Relaxed structures from a DFT study of the aqueous equilibrium [Fe(H2O)6]³⁺ + CH4N2O ⇌ [Fe(CH4N2O)(H2O)5]³⁺ + H2O; ligand, in any protonation state: urea

They can include metastable forms and fragments. Learned potentials proposed many of the starting structures.

A dissolved species (1 C, 1 Fe, 14 H, 2 N and 6 O atoms, charge +3, sextet), relaxed in B3LYP-D4 in a continuum of water:
24
pbc="F F F"
Fe 0.053 0.083 -0.74
N 0.061 -1.065 2.572
C -0.065 0.229 2.293
N -0.213 1.136 3.257
O -0.048 0.644 1.071
H 0.175 -1.725 1.805
H 0.049 -1.402 3.532
H -0.233 0.87 4.239
H -0.308 2.115 3.006
O 2.09 0.276 -0.767
O 0.163 -0.574 -2.707
O -1.978 -0.179 -0.806
O 0.279 -1.939 -0.259
O -0.135 1.992 -1.495
H -2.53 0.323 -0.182
H 2.548 0.364 -1.621
H -0.431 -2.539 -0.551
H 0.595 2.324 -2.049
H -0.21 -0.004 -3.403
H 1.121 -2.356 -0.516
H -0.101 -1.487 -2.913
H -0.962 2.207 -1.962
H 2.514 0.889 -0.141
H -2.436 -0.183 -1.665

A dissolved species (1 C, 1 Fe, 16 H, 2 N and 7 O atoms, charge +3, sextet), relaxed in B3LYP-D4 in a continuum of water:
27
pbc="F F F"
Fe -0.242 0.354 -0.623
N 0.763 -1.592 2.09
C 0.659 -0.27 2.204
N 0.929 0.348 3.354
O 0.292 0.451 1.201
H 0.557 -2.026 1.19
H 1.049 -2.169 2.876
H 0.835 1.358 3.407
H 1.227 -0.167 4.178
O 1.896 0.013 -1.043
O -0.897 0.137 -2.561
O -1.723 1.902 -0.39
O 0.019 -1.832 -0.771
O 0.646 2.228 -1.212
O -2.132 -0.557 0.082
H 2.336 -0.593 -0.422
H 2.115 -0.309 -1.934
H -0.617 -0.644 -3.069
H -0.837 0.904 -3.157
H -2.452 1.564 0.158
H -1.419 2.727 0.027
H 0.723 -2.15 -1.362
H -0.77 -2.356 -0.989
H 0.173 2.772 -1.865
H 1.553 2.117 -1.545
H -2.668 -0.985 -0.608
H -2.014 -1.222 0.783

A dissolved species (1 C, 1 Fe, 14 H, 2 N and 6 O atoms, charge +3, sextet), relaxed in B3LYP-D4 in a continuum of water:
24
pbc="F F F"
Fe -0.548 -0.561 0.119
N 2.593 1.096 -2.002
C 1.799 1.051 -0.933
N 1.893 1.953 0.04
O 0.931 0.099 -0.867
H 3.302 1.818 -2.11
H 2.488 0.391 -2.726
H 1.271 1.878 0.843
H 2.576 2.705 -0.002
O -1.804 0.756 -0.825
O -0.335 0.801 1.69
O -0.964 -2.019 -1.28
O 0.622 -1.891 1.145
O -2.181 -1.293 1.178
H -2.653 0.993 -0.412
H -2.896 -1.726 0.679
H -1.018 -2.94 -0.966
H 1.569 -1.692 1.252
H -0.113 0.428 2.563
H -1.424 1.573 -1.196
H -1.07 1.424 1.83
H -1.738 -1.874 -1.853
H -2.602 -0.72 1.841
H 0.302 -2.251 1.991

A dissolved species (1 C, 1 Fe, 14 H, 2 N and 6 O atoms, charge +3, sextet), relaxed in B3LYP-D4 in a continuum of water:
24
pbc="F F F"
Fe -0.22 0.551 -0.52
N 2.104 -2.176 1.551
C 0.967 -1.505 1.377
N -0.067 -1.668 2.197
O 0.897 -0.684 0.384
H 2.222 -2.838 2.314
H 2.872 -2.024 0.904
H -0.921 -1.139 2.024
H -0.022 -2.312 2.983
O -1.838 0.245 0.766
O 1.181 1.06 -1.951
O -0.948 -0.909 -1.759
O -1.464 1.912 -1.479
O 0.403 2.105 0.656
H -2.139 1.016 1.28
H -2.634 -0.152 0.368
H 1.975 1.534 -1.644
H 1.489 0.347 -2.537
H -0.418 -1.715 -1.891
H -1.32 -0.658 -2.623
H -1.252 2.153 -2.397
H -2.427 1.786 -1.431
H 1.275 2.054 1.086
H 0.284 3.018 0.341

A dissolved species (1 C, 1 Fe, 14 H, 2 N and 6 O atoms, charge +3, sextet), relaxed in B3LYP-D4 in a continuum of water:
24
pbc="F F F"
Fe 0.352 -0.522 -0.491
N -1.537 1.656 1.468
C -0.359 1.205 1.892
N 0.179 1.634 3.032
O 0.298 0.334 1.203
H -1.937 1.265 0.617
H -2.07 2.33 2.012
H -0.299 2.308 3.625
H 1.085 1.275 3.319
O 2.359 -0.969 -0.346
O 0.408 -1.45 -2.346
O -1.675 -0.195 -0.886
O -0.095 -2.338 0.341
O 0.791 1.256 -1.41
H -1.904 0.182 -1.754
H 2.623 -1.899 -0.462
H -0.559 -2.36 1.196
H 0.625 1.362 -2.364
H -0.29 -1.257 -2.996
H -0.472 -3.042 -0.216
H 1.253 -1.465 -2.83
H 0.519 2.082 -0.973
H 2.973 -0.434 -0.881
H -2.267 -0.957 -0.749

A dissolved species (1 C, 1 Fe, 14 H, 2 N and 6 O atoms, charge +3, sextet), relaxed in B3LYP-D4 in a continuum of water:
24
pbc="F F F"
Fe -0.551 0.422 -0.392
N 2.11 -1.332 1.041
C 0.849 -1.626 1.349
N 0.556 -2.538 2.273
O -0.129 -1.027 0.758
H 2.888 -1.811 1.486
H 2.291 -0.669 0.289
H -0.419 -2.725 2.492
H 1.281 -3.053 2.765
O -2.486 0.588 0.298
O 1.356 0.478 -1.253
O -1.192 -0.847 -1.863
O -0.998 2.014 -1.648
O 0.08 1.775 1.015
H -2.691 1.35 0.868
H -3.206 0.524 -0.355
H 1.781 1.35 -1.338
H 1.446 0.039 -2.118
H -0.817 -1.745 -1.893
H -1.249 -0.522 -2.778
H -0.272 2.536 -2.032
H -1.684 2.645 -1.367
H 0.749 1.496 1.665
H 0.306 2.679 0.736

A dissolved species (1 C, 1 Fe, 14 H, 2 N and 6 O atoms, charge +3, sextet), relaxed in B3LYP-D4 in a continuum of water:
24
pbc="F F F"
Fe -0.253 -0.112 -0.787
N 1.267 0.175 2.358
C -0.046 0.322 2.212
N -0.836 0.582 3.253
O -0.595 0.219 1.048
H 1.833 -0.037 1.538
H 1.708 0.25 3.271
H -0.462 0.67 4.194
H -1.835 0.69 3.103
O 1.802 -0.4 -0.518
O 0.12 -0.488 -2.796
O -2.218 0.1 -1.379
O -0.541 -2.125 -0.549
O 0.079 1.876 -1.147
H -2.613 0.985 -1.286
H 2.146 -1.284 -0.737
H -0.163 -2.735 -1.207
H 0.58 2.14 -1.939
H -0.506 -0.132 -3.451
H -0.391 -2.515 0.33
H 1.015 -0.333 -3.143
H 0.376 2.441 -0.412
H 2.391 0.245 -0.95
H -2.858 -0.533 -1.007

A dissolved species with 12 outer waters (1 C, 1 Fe, 38 H, 2 N and 18 O atoms, charge +3, sextet), relaxed in B3LYP-D4 in a continuum of water:
60
pbc="F F F"
Fe 0.362 0.439 0.147
N 0.867 -0.564 3.441
C 0.66 0.729 3.175
N 0.554 1.615 4.173
O 0.57 1.151 1.973
H 0.913 -1.216 2.657
H 0.918 -0.907 4.395
H 0.631 1.337 5.147
H 0.394 2.592 3.947
O 2.348 0.683 -0.127
O 0.173 -0.252 -1.746
O -1.619 0.212 0.545
O 0.622 -1.543 0.716
O 0.005 2.345 -0.583
H -2.038 0.898 1.153
H 2.801 0.134 -0.838
H -0.234 -2.063 0.694
H 0.737 2.664 -1.195
H 0.08 0.337 -2.543
H 1.245 -2.059 0.137
H -0.155 -1.169 -1.954
H -0.83 2.394 -1.129
H 2.931 0.685 0.685
H -2.225 0.06 -0.225
O -2.648 2.048 2.117
H -2.031 2.814 1.987
H -2.544 1.794 3.047
O 3.931 0.675 2.014
H 3.984 1.553 2.424
H 3.579 0.101 2.714
O -0.818 3.994 1.55
H -1.185 4.812 1.181
H -0.435 3.516 0.782
O 1.973 -2.975 -1.133
H 2.331 -3.857 -0.952
H 1.136 -3.11 -1.633
O -0.064 1.481 -3.764
H -0.897 1.897 -3.44
H -0.229 1.197 -4.676
O -1.487 -5.441 1.588
H -2.218 -6.031 1.347
H -1.499 -5.422 2.559
O -2.124 2.349 -2.207
H -2.646 1.528 -2.044
H -2.759 3.078 -2.261
O -0.598 -2.772 -2.086
H -1.128 -3.095 -2.83
H -1.111 -2.954 -1.261
O -1.596 -2.992 0.433
H -1.61 -3.879 0.877
H -2.422 -2.547 0.675
O -3.172 -0.136 -1.629
H -2.828 -0.841 -2.202
H -4.115 -0.332 -1.511
O 1.771 3.058 -2.424
H 2.618 2.605 -2.291
H 1.291 2.518 -3.092
O 3.515 -0.853 -1.915
H 3.319 -0.598 -2.83
H 3.005 -1.685 -1.758

A dissolved species (1 C, 1 Fe, 14 H, 2 N and 6 O atoms, charge +3, sextet), relaxed in B3LYP-D4 in a continuum of water:
24
pbc="F F F"
Fe -0.426 0.013 0.61
N 2.907 -0.567 -1.777
C 1.663 -0.129 -1.593
N 0.974 0.432 -2.583
O 1.143 -0.261 -0.42
H 3.405 -0.988 -0.998
H 3.371 -0.49 -2.679
H 0.02 0.742 -2.404
H 1.375 0.539 -3.511
O -1.52 0.79 -0.991
O 0.136 1.922 1.094
O 0.433 -0.665 2.358
O -2.164 0.33 1.704
O -1.092 -1.872 0.17
H -2.265 0.252 -1.314
H -1.857 1.698 -0.884
H -0.273 2.359 1.861
H 1.084 2.142 1.103
H 0.116 -1.513 2.716
H 0.474 -0.042 3.105
H -2.285 -0.169 2.53
H -3.019 0.325 1.24
H -1.755 -2.296 0.743
H -0.443 -2.552 -0.081

A dissolved species (1 C, 1 Fe, 16 H, 2 N and 7 O atoms, charge +3, sextet), relaxed in B3LYP-D4 in a continuum of water:
27
pbc="F F F"
Fe -0.587 -0.372 -0.246
N 1.414 2.187 2.318
C 1.366 1.446 1.211
N 2.439 1.283 0.441
O 0.242 0.897 0.901
H 0.574 2.295 2.878
H 2.27 2.649 2.613
H 2.359 0.696 -0.39
H 3.327 1.719 0.673
O -0.72 1.071 -1.907
O -1.406 -1.702 -1.586
O -2.476 0.656 0.029
O -1.73 -1.432 1.245
O 0.714 -1.891 0.695
O 1.209 -0.522 -1.513
H -0.58 1.996 -1.64
H -1.554 1.06 -2.408
H -1.881 -2.478 -1.242
H -0.867 -2.006 -2.337
H -2.497 1.585 -0.255
H -2.797 0.654 0.947
H -1.236 -2.192 1.595
H -2.611 -1.761 0.994
H 0.791 -2.719 0.19
H 1.626 -1.593 0.853
H 1.579 -1.406 -1.675
H 1.034 -0.123 -2.383

A dissolved species (1 C, 1 Fe, 14 H, 2 N and 6 O atoms, charge +3, sextet), relaxed in B3LYP-D4 in a continuum of water:
24
pbc="F F F"
Fe 0.188 0.729 -0.134
N -0.338 -3.268 -1.081
C -0.433 -2.241 -0.238
N -0.977 -2.383 0.968
O 0.016 -1.095 -0.627
H -0.667 -4.196 -0.828
H 0.075 -3.12 -1.997
H -0.989 -1.584 1.599
H -1.318 -3.286 1.29
O 0.351 2.717 0.451
O 0.707 1.348 -2.028
O 2.16 0.456 0.348
O -1.776 1.102 -0.572
O -0.327 0.384 1.864
H 0.573 2.919 1.376
H 0.871 3.323 -0.106
H 0.112 1.975 -2.477
H 1.614 1.676 -2.16
H 2.649 -0.271 -0.075
H 2.757 1.224 0.391
H -2.208 1.885 -0.188
H -2.407 0.362 -0.516
H -1.041 0.931 2.236
H 0.407 0.41 2.505

A dissolved species (1 C, 1 Fe, 14 H, 2 N and 6 O atoms, charge +3, sextet), relaxed in B3LYP-D4 in a continuum of water:
24
pbc="F F F"
Fe 0.684 0.373 0.221
N -2.108 -0.97 -1.408
C -1.98 -1.052 -0.087
N -2.917 -1.623 0.668
O -0.936 -0.574 0.504
H -2.923 -1.349 -1.884
H -1.362 -0.536 -1.949
H -2.785 -1.664 1.674
H -3.762 -2.017 0.261
O 1.113 0.606 2.227
O 2.448 1.415 -0.107
O 0.527 0.333 -1.863
O 1.753 -1.372 0.151
O -0.29 2.173 0.259
H 1.317 -0.198 2.737
H 0.469 1.116 2.751
H 3.093 1.468 0.62
H 2.95 1.258 -0.926
H 1.165 -0.232 -2.335
H 0.53 1.196 -2.316
H 2.711 -1.351 0.322
H 1.392 -2.161 0.592
H -1.23 2.202 0.008
H 0.141 2.959 -0.12

A dissolved species (1 C, 1 Fe, 14 H, 2 N and 6 O atoms, charge +3, sextet), relaxed in B3LYP-D4 in a continuum of water:
24
pbc="F F F"
Fe 0.417 -0.469 -0.487
N -0.224 1.336 3.18
C -0.606 1.034 1.941
N -1.731 1.522 1.425
O 0.149 0.249 1.249
H 0.646 0.95 3.538
H -0.783 1.939 3.778
H -2.34 2.131 1.966
H -2.008 1.237 0.487
O 1.099 1.338 -1.171
O 0.71 -1.25 -2.391
O -1.502 0.021 -1.16
O -0.269 -2.311 0.092
O 2.34 -1.087 -0.075
H 1.08 1.525 -2.126
H 0.809 2.145 -0.71
H 0.14 -0.943 -3.117
H 1.62 -1.279 -2.737
H -1.558 0.533 -1.987
H -2.126 -0.721 -1.249
H -0.893 -2.362 0.839
H -0.579 -2.934 -0.588
H 3.066 -0.578 -0.478
H 2.543 -2.028 -0.218

A dissolved species (1 C, 1 Fe, 14 H, 2 N and 6 O atoms, charge +3, sextet), relaxed in B3LYP-D4 in a continuum of water:
24
pbc="F F F"
Fe -0.45 0.208 -0.618
N 1.83 -0.743 1.858
C 0.522 -0.917 2.025
N 0.027 -1.405 3.161
O -0.308 -0.615 1.084
H 2.493 -0.991 2.588
H 2.172 -0.405 0.96
H -0.979 -1.513 3.257
H 0.631 -1.669 3.935
O -0.714 -1.592 -1.553
O -2.495 0.434 -0.481
O 1.602 0.118 -1.009
O -0.609 1.11 -2.484
O -0.169 2.065 0.212
H -0.345 -2.393 -1.142
H -0.559 -1.657 -2.512
H -2.831 1.332 -0.307
H -3.036 0.068 -1.204
H 1.889 -0.56 -1.647
H 2.034 0.95 -1.271
H 0.184 1.517 -2.874
H -1.348 1.727 -2.633
H 0.095 2.802 -0.367
H 0.367 2.128 1.023

A dissolved species (1 C, 1 Fe, 14 H, 2 N and 6 O atoms, charge +3, sextet), relaxed in B3LYP-D4 in a continuum of water:
24
pbc="F F F"
Fe -0.195 -0.623 0.53
N 2.352 1.468 -1.962
C 1.196 1.334 -1.316
N 0.189 2.181 -1.512
O 1.076 0.351 -0.488
H 3.091 0.789 -1.801
H 2.511 2.228 -2.619
H 0.28 2.969 -2.149
H -0.657 2.08 -0.954
O -1.525 0.99 0.653
O 0.679 -0.051 2.29
O -1.149 -1.25 -1.174
O 0.894 -2.373 0.575
O -1.601 -1.671 1.637
H -2.461 0.805 0.457
H -1.633 -2.64 1.547
H 1.155 0.798 2.316
H 1.729 -2.357 1.076
H -1.087 -0.69 -1.968
H -1.51 1.491 1.488
H -2.521 -1.355 1.656
H 0.164 -0.121 3.113
H -2.068 -1.565 -1.112
H 1.09 -2.789 -0.283

A dissolved species with 12 outer waters (1 C, 1 Fe, 38 H, 2 N and 18 O atoms, charge +3, sextet), relaxed in B3LYP-D4 in a continuum of water:
60
pbc="F F F"
Fe 0.224 0.36 -0.407
N 3.781 -0.084 -2.563
C 2.535 0.37 -2.391
N 2.059 1.352 -3.157
O 1.807 -0.174 -1.483
H 4.149 -0.766 -1.907
H 4.402 0.315 -3.261
H 1.08 1.619 -3.044
H 2.626 1.776 -3.885
O -0.604 1.328 -2.045
O 1.07 2.119 0.125
O 1.066 -0.547 1.228
O -1.449 0.862 0.634
O -0.707 -1.421 -0.935
H -1.29 0.772 -2.497
H -1.063 2.195 -1.821
H 0.76 2.518 0.98
H 2.078 2.18 0.107
H 0.955 -1.549 1.315
H 0.889 -0.14 2.124
H -1.672 0.38 1.479
H -2.299 0.989 0.126
H -1.227 -1.836 -0.174
H -0.046 -2.107 -1.213
O -2.07 3.454 -1.48
H -2.805 2.875 -1.184
H -1.789 3.934 -0.684
O 0.808 -3.154 1.367
H 1.087 -3.342 0.447
H -0.175 -3.174 1.333
O -1.877 -2.56 1.114
H -2.007 -1.893 1.823
H -2.726 -3.054 1.009
O 3.683 2.186 0.067
H 4.058 2.816 0.7
H 3.889 1.287 0.432
O -2.538 -0.398 -2.771
H -2.023 -1.068 -2.273
H -2.761 -0.792 -3.628
O -1.929 -0.45 2.909
H -2.675 -0.154 3.451
H -1.11 -0.144 3.367
O 0.493 0.599 3.554
H 1.089 0.52 4.315
H 0.445 1.559 3.327
O 1.41 -3.016 -1.385
H 1.932 -2.203 -1.519
H 1.59 -3.584 -2.15
O 3.888 -0.372 0.963
H 2.92 -0.484 1.084
H 4.269 -0.501 1.844
O 0.254 3.121 2.5
H -0.662 3.446 2.499
H 0.786 3.86 2.838
O -3.637 1.243 -0.848
H -3.48 0.618 -1.592
H -4.518 1.041 -0.497
O -4.228 -3.932 0.807
H -4.562 -3.923 -0.104
H -4.153 -4.874 1.029
